Relaxed point defects in ZnAs2O4 (P21/c)

Each is one defect in a periodic cell, named by the atoms that it adds and removes. Nearby atoms may have rearranged, and its site needn't be the most stable one. Unless it was free, the lattice is the bulk crystal's, which may come from another functional.

N in place of one O atom (As32NO63Zn16, charge +1), loosely relaxed in r2SCAN+rVV10:
112
Lattice="-9.9682 0 -0.1005 -4.9841 9.0709 -0.0503 0.0783 0 -17.5254" pbc="T T T"
O -6.825 1.876 -16.053
O -10.561 4.128 -16.094
O -11.823 6.406 -16.056
O -10.556 8.659 -16.107
O -5.587 8.681 -16.074
As -5.099 1.329 -15.995
As -10.106 1.352 -16.019
As -7.3 3.616 -15.984
O -5.565 4.152 -16.05
As -10.087 5.871 -16.04
As -5.12 5.902 -16.016
O -6.857 6.425 -16.017
As -12.298 8.15 -16.027
As -7.323 8.169 -15.971
O -1.875 1.89 -15.942
As -2.334 3.633 -15.912
O -9.937 1.471 -14.251
O -9.878 6.02 -14.279
O -4.902 6.09 -14.257
O -12.443 8.236 -14.265
O -4.916 1.483 -14.227
O -7.46 3.674 -14.225
O -7.457 8.268 -14.205
O -2.477 3.743 -14.14
Zn -8.713 0.316 -13.265
Zn -8.691 4.842 -13.268
Zn -11.144 7.139 -13.282
Zn -3.719 0.337 -13.213
Zn -11.174 2.619 -13.241
Zn -6.192 2.585 -13.19
Zn -3.712 4.963 -13.249
Zn -6.198 7.142 -13.205
O -7.425 1.411 -12.236
O -9.945 3.738 -12.198
N -4.867 3.679 -12.212
O -7.381 5.924 -12.235
O -12.37 5.972 -12.248
O -9.967 8.296 -12.203
O -2.49 1.493 -12.101
O -5.009 8.296 -12.14
As -4.391 3.472 -10.601
As -7.543 1.326 -10.484
As -7.539 5.852 -10.485
As -12.495 6.028 -10.503
As -9.766 8.086 -10.462
O -13.018 8.649 -10.47
As -2.391 1.175 -10.38
O -9.279 1.846 -10.367
As -9.734 3.598 -10.444
O -7.987 4.107 -10.399
O -9.296 6.352 -10.421
As -4.786 8.138 -10.394
O -8.005 8.595 -10.435
O -4.286 6.39 -10.314
O -2.893 4.208 -10.133
O -4.145 1.873 -10.008
O -10.568 2.663 -7.397
O -5.606 2.665 -7.398
O -10.548 7.195 -7.376
O -5.572 7.177 -7.356
O -6.841 0.382 -7.318
O -1.841 0.379 -7.303
As -10.08 0.93 -7.272
O -11.825 4.932 -7.318
O -6.865 4.92 -7.302
As -10.086 5.449 -7.261
As -12.29 7.711 -7.267
As -5.113 0.928 -7.221
As -7.345 3.175 -7.218
As -5.131 5.435 -7.237
As -7.311 7.714 -7.229
As -2.335 3.19 -7.137
O -9.939 0.802 -5.516
O -4.969 0.831 -5.463
O -7.447 3.086 -5.465
O -9.909 5.326 -5.507
O -4.935 5.312 -5.485
O -12.446 7.641 -5.517
O -7.453 7.65 -5.478
O -2.46 3.093 -5.388
Zn -8.713 1.947 -4.491
Zn -11.179 4.227 -4.455
Zn -8.706 6.5 -4.498
Zn -3.73 6.482 -4.453
Zn -11.192 8.761 -4.466
Zn -3.728 1.949 -4.434
Zn -6.204 4.213 -4.413
Zn -6.204 8.758 -4.412
O -7.459 0.836 -3.451
O -9.974 3.058 -3.451
O -12.442 5.377 -3.506
O -7.449 5.38 -3.463
O -9.97 7.611 -3.463
O -2.475 0.83 -3.397
O -4.99 3.065 -3.399
O -4.989 7.595 -3.414
As -7.606 0.915 -1.695
As -9.806 3.197 -1.694
As -12.588 5.458 -1.75
As -7.603 5.458 -1.705
O -13.063 7.198 -1.67
As -9.811 7.735 -1.703
As -4.828 7.733 -1.654
O -9.347 0.405 -1.596
As -2.62 0.919 -1.642
O -8.073 2.659 -1.62
O -3.089 2.661 -1.568
As -4.823 3.2 -1.641
O -9.34 4.941 -1.6
O -8.076 7.199 -1.63
O -4.36 0.405 -1.534
O -4.357 4.942 -1.538

N in place of one O atom (As32NO63Zn16, atomic moments summing to 0.7 μB), loosely relaxed in r2SCAN+rVV10:
112
Lattice="-9.9682 0 -0.1005 -4.9841 9.0709 -0.0503 0.0783 0 -17.5254" pbc="T T T"
O -10.549 8.656 -16.158
O -6.813 1.876 -16.093
O -10.517 4.136 -16.138
O -5.541 4.139 -16.057
O -11.793 6.399 -16.087
O -5.563 8.674 -16.082
As -10.076 1.344 -16.023
As -5.085 1.323 -16.009
O -1.836 1.892 -15.999
As -7.282 3.615 -15.988
As -10.052 5.88 -16.032
As -5.078 5.885 -15.986
O -6.817 6.415 -16.03
As -12.283 8.136 -16.025
As -7.297 8.154 -15.964
As -2.296 3.641 -15.945
O -4.926 1.444 -14.253
O -9.923 1.466 -14.26
O -9.875 6.01 -14.272
O -12.415 8.224 -14.268
O -7.45 3.662 -14.233
O -2.438 3.74 -14.192
O -4.881 6.052 -14.234
O -7.43 8.241 -14.204
Zn -8.697 0.303 -13.265
Zn -8.674 4.836 -13.262
Zn -3.713 0.316 -13.213
Zn -11.176 2.61 -13.241
Zn -6.169 2.574 -13.181
Zn -3.717 4.852 -13.198
Zn -11.158 7.102 -13.23
Zn -6.165 7.124 -13.18
O -12.384 5.933 -12.255
O -7.44 1.416 -12.24
O -2.528 1.522 -12.171
N -4.873 3.631 -12.181
O -9.937 3.73 -12.214
O -7.364 5.908 -12.224
O -9.965 8.285 -12.215
O -4.985 8.296 -12.146
As -7.548 1.337 -10.485
As -9.762 3.597 -10.454
As -12.53 5.892 -10.496
As -7.544 5.863 -10.467
As -9.752 8.133 -10.464
O -13.009 8.666 -10.454
O -8.013 8.663 -10.451
As -2.537 1.327 -10.416
O -9.285 1.858 -10.35
As -4.737 3.595 -10.365
O -8.026 4.127 -10.386
O -9.283 6.391 -10.403
As -4.777 8.143 -10.391
O -4.306 6.402 -10.315
O -3.009 4.15 -10.218
O -4.257 1.87 -10.144
O -10.556 2.671 -7.372
O -10.542 7.201 -7.353
O -6.826 0.393 -7.298
O -1.842 0.393 -7.26
As -10.08 0.933 -7.271
O -5.568 2.668 -7.317
O -11.816 4.934 -7.31
O -6.829 4.93 -7.286
As -10.08 5.457 -7.261
O -5.559 7.201 -7.306
As -12.282 7.723 -7.271
As -5.094 0.927 -7.212
As -7.306 3.188 -7.218
As -2.328 3.192 -7.158
As -5.094 5.457 -7.217
As -7.299 7.723 -7.224
O -9.924 0.801 -5.51
O -4.943 0.8 -5.451
O -7.458 3.107 -5.462
O -9.904 5.323 -5.504
O -4.93 5.323 -5.457
O -12.448 7.649 -5.516
O -7.462 7.655 -5.469
O -2.469 3.099 -5.402
Zn -8.709 1.956 -4.497
Zn -11.185 4.226 -4.467
Zn -8.707 6.499 -4.498
Zn -11.19 8.758 -4.468
Zn -3.726 1.953 -4.442
Zn -6.204 4.222 -4.417
Zn -3.725 6.494 -4.449
Zn -6.202 8.762 -4.421
O -7.457 0.838 -3.454
O -9.981 3.058 -3.456
O -12.435 5.382 -3.506
O -7.448 5.384 -3.455
O -9.979 7.598 -3.458
O -2.47 0.836 -3.4
O -4.999 3.057 -3.403
O -4.992 7.603 -3.409
As -7.604 0.921 -1.698
As -9.811 3.197 -1.698
As -12.593 5.458 -1.75
As -7.609 5.46 -1.699
O -13.066 7.199 -1.676
As -9.818 7.734 -1.698
O -9.345 0.408 -1.597
O -4.363 0.406 -1.552
As -2.623 0.919 -1.645
O -8.076 2.663 -1.631
O -3.094 2.662 -1.582
As -4.829 3.198 -1.646
O -9.347 4.942 -1.609
O -4.363 4.942 -1.557
O -8.083 7.2 -1.626
As -4.831 7.738 -1.649

N in place of one O atom (As64NO127Zn32, charge -1), loosely relaxed in r2SCAN+rVV10:
224
Lattice="9.9682 -9.0709 0.1005 9.9682 9.0709 0.1005 -0.0783 0 17.5254" pbc="T T T"
O 4.34 -0.412 1.521
O 3.063 1.868 1.514
O 8.054 -7.18 1.599
O 9.325 -4.917 1.581
As 4.812 -3.186 1.642
O 3.074 -2.671 1.552
O 8.041 -2.642 1.618
As 2.604 -0.923 1.635
O 9.327 -0.398 1.594
O 14.333 -0.401 1.613
O 8.074 1.884 1.623
O 9.353 4.142 1.563
O 14.329 4.136 1.639
O 8.076 6.415 1.604
As 9.789 -7.718 1.69
As 12.572 -5.457 1.727
As 7.586 -5.437 1.689
O 14.32 -4.949 1.658
As 9.779 -3.169 1.696
As 14.803 -3.207 1.736
O 13.061 -2.665 1.659
As 7.579 -0.894 1.707
O 19.298 -0.388 1.656
As 4.796 1.342 1.651
As 9.805 1.342 1.707
As 14.795 1.337 1.746
O 13.059 1.874 1.668
As 7.607 3.633 1.705
As 12.589 3.617 1.748
As 9.812 5.882 1.693
As 12.595 -0.927 1.752
As 17.563 -0.918 1.797
O 7.436 -5.36 3.444
O 4.971 -3.052 3.401
O 2.449 -0.845 3.389
O 4.916 1.461 3.404
O 9.93 -7.613 3.451
O 12.368 -5.406 3.471
O 9.936 -3.048 3.454
O 15.01 -3.034 3.474
O 7.431 -0.805 3.46
O 12.468 -0.839 3.507
O 9.976 1.461 3.465
O 14.953 1.45 3.507
O 7.482 3.731 3.453
O 12.445 3.7 3.504
O 9.967 6 3.453
O 17.44 -0.83 3.552
Zn 6.194 -4.2 4.416
Zn 11.156 -4.23 4.448
Zn 1.187 0.302 4.355
Zn 6.175 0.378 4.43
Zn 8.683 -6.486 4.493
Zn 13.721 -2.002 4.545
Zn 3.723 -1.92 4.452
Zn 8.69 -1.917 4.505
Zn 11.199 0.296 4.47
Zn 16.164 0.286 4.53
Zn 8.705 2.59 4.502
Zn 13.7 2.577 4.546
Zn 3.722 2.674 4.529
Zn 6.137 4.766 4.512
Zn 11.193 4.857 4.468
Zn 8.675 7.073 4.51
O 2.432 1.418 5.375
O 9.891 -5.33 5.503
O 7.45 -3.091 5.459
O 12.354 -3.05 5.47
O 4.947 -0.784 5.467
O 9.933 -0.8 5.522
O 7.46 1.446 5.462
O 12.448 1.427 5.511
O 9.945 3.732 5.51
N 4.835 3.827 5.54
O 7.44 5.943 5.482
O 12.445 5.98 5.509
O 9.905 8.248 5.501
O 14.92 -0.833 5.572
O 17.398 1.441 5.56
O 14.906 3.746 5.553
As 2.315 1.351 7.126
As 7.308 -3.174 7.217
As 12.305 -3.204 7.223
As 5.139 -0.898 7.228
O 1.844 -0.395 7.234
As 7.312 1.347 7.23
As 5.055 3.617 7.246
As 7.33 5.857 7.25
As 10.073 -5.464 7.262
O 6.835 -4.921 7.29
O 11.806 -4.936 7.315
O 5.572 -2.663 7.326
As 10.105 -0.928 7.283
As 15.088 -0.932 7.338
O 6.889 -0.432 7.274
As 12.311 1.349 7.269
As 17.268 1.375 7.32
As 10.102 3.611 7.271
As 15.067 3.628 7.316
O 11.84 4.147 7.344
As 12.302 5.894 7.266
As 10.079 8.138 7.26
O 10.537 -7.205 7.369
O 10.569 -2.665 7.417
O 11.842 -0.392 7.354
O 16.815 -0.363 7.413
O 5.603 1.79 7.4
O 10.574 1.869 7.384
O 15.525 1.885 7.432
O 6.862 4.151 7.415
O 10.559 6.397 7.378
O 15.568 -2.644 7.517
O 4.328 -1.878 10.317
O 3.069 0.389 10.348
O 9.314 -6.409 10.37
O 8.04 -4.151 10.391
O 13.036 -4.151 10.448
As 4.787 -3.622 10.411
O 9.308 -1.872 10.369
O 14.296 -1.875 10.431
As 2.59 -1.351 10.405
O 8.03 0.382 10.403
O 13.021 0.383 10.444
As 4.809 0.915 10.427
O 4.348 2.66 10.392
O 9.299 2.664 10.37
O 14.292 2.659 10.417
O 8.037 4.924 10.422
O 13.019 4.918 10.445
O 9.317 7.199 10.382
As 9.776 -8.155 10.464
As 7.573 -5.895 10.456
As 12.576 -5.897 10.513
As 9.776 -3.616 10.464
As 14.772 -3.622 10.515
As 7.565 -1.363 10.463
As 12.557 -1.364 10.51
O 18.01 0.382 10.495
As 9.763 0.921 10.463
As 14.756 0.914 10.512
As 7.555 3.182 10.462
As 12.55 3.174 10.51
As 9.773 5.451 10.47
As 17.54 -1.363 10.56
O 9.933 -8.286 12.225
O 7.413 -5.977 12.214
O 4.949 -3.753 12.172
O 9.929 -3.746 12.226
O 2.431 -1.442 12.162
O 7.416 -1.45 12.22
O 4.969 0.756 12.187
O 9.932 0.787 12.224
O 7.412 3.091 12.223
O 9.946 5.314 12.229
O 12.377 -5.963 12.268
O 14.919 -3.75 12.281
O 12.394 -1.441 12.268
O 17.383 -1.441 12.318
O 14.918 0.784 12.274
O 12.401 3.089 12.268
Zn 11.146 -7.127 13.232
Zn 6.161 -2.595 13.183
Zn 11.145 -2.591 13.233
Zn 3.685 -0.333 13.212
Zn 6.162 1.942 13.185
Zn 11.149 1.939 13.232
Zn 11.151 6.481 13.232
Zn 8.666 -4.861 13.259
Zn 13.647 -4.86 13.307
Zn 16.135 -2.596 13.282
Zn 8.666 -0.323 13.26
Zn 13.652 -0.329 13.31
Zn 16.132 1.942 13.281
Zn 8.67 4.206 13.259
Zn 13.652 4.209 13.311
Zn 18.636 -0.326 13.361
O 7.414 -3.713 14.229
O 4.892 -1.496 14.226
O 2.428 0.818 14.171
O 7.419 0.825 14.231
O 4.888 3.048 14.219
O 7.424 5.362 14.227
O 9.873 -6.023 14.27
O 12.399 -3.707 14.278
O 9.879 -1.481 14.272
O 14.867 -1.484 14.319
O 12.402 0.822 14.279
O 17.384 0.825 14.326
O 9.883 3.048 14.271
O 14.867 3.053 14.321
O 12.401 5.359 14.277
O 9.884 7.59 14.271
As 2.283 0.907 15.927
As 10.041 -5.891 16.029
As 7.264 -3.629 15.985
As 12.242 -3.63 16.034
As 5.055 -1.357 15.985
As 10.038 -1.351 16.032
O 0.541 0.392 16.03
As 7.257 0.906 15.986
As 12.247 0.905 16.035
O 6.787 2.65 16.05
As 5.052 3.184 15.979
As 10.04 3.179 16.031
As 7.263 5.441 15.983
As 12.245 5.438 16.034
As 10.043 7.72 16.032
O 11.778 -6.42 16.087
O 5.522 -4.146 16.082
O 10.501 -4.145 16.123
O 6.793 -1.886 16.055
O 11.773 -1.886 16.105
As 15.023 -1.356 16.079
O 5.516 0.389 16.073
O 10.505 0.393 16.13
As 17.228 0.903 16.083
O 11.777 2.649 16.105
As 15.026 3.181 16.082
O 5.52 4.928 16.066
O 10.504 4.925 16.127
O 11.778 7.183 16.103
O 16.761 -1.885 16.15
O 15.487 0.39 16.175
O 16.76 2.648 16.154
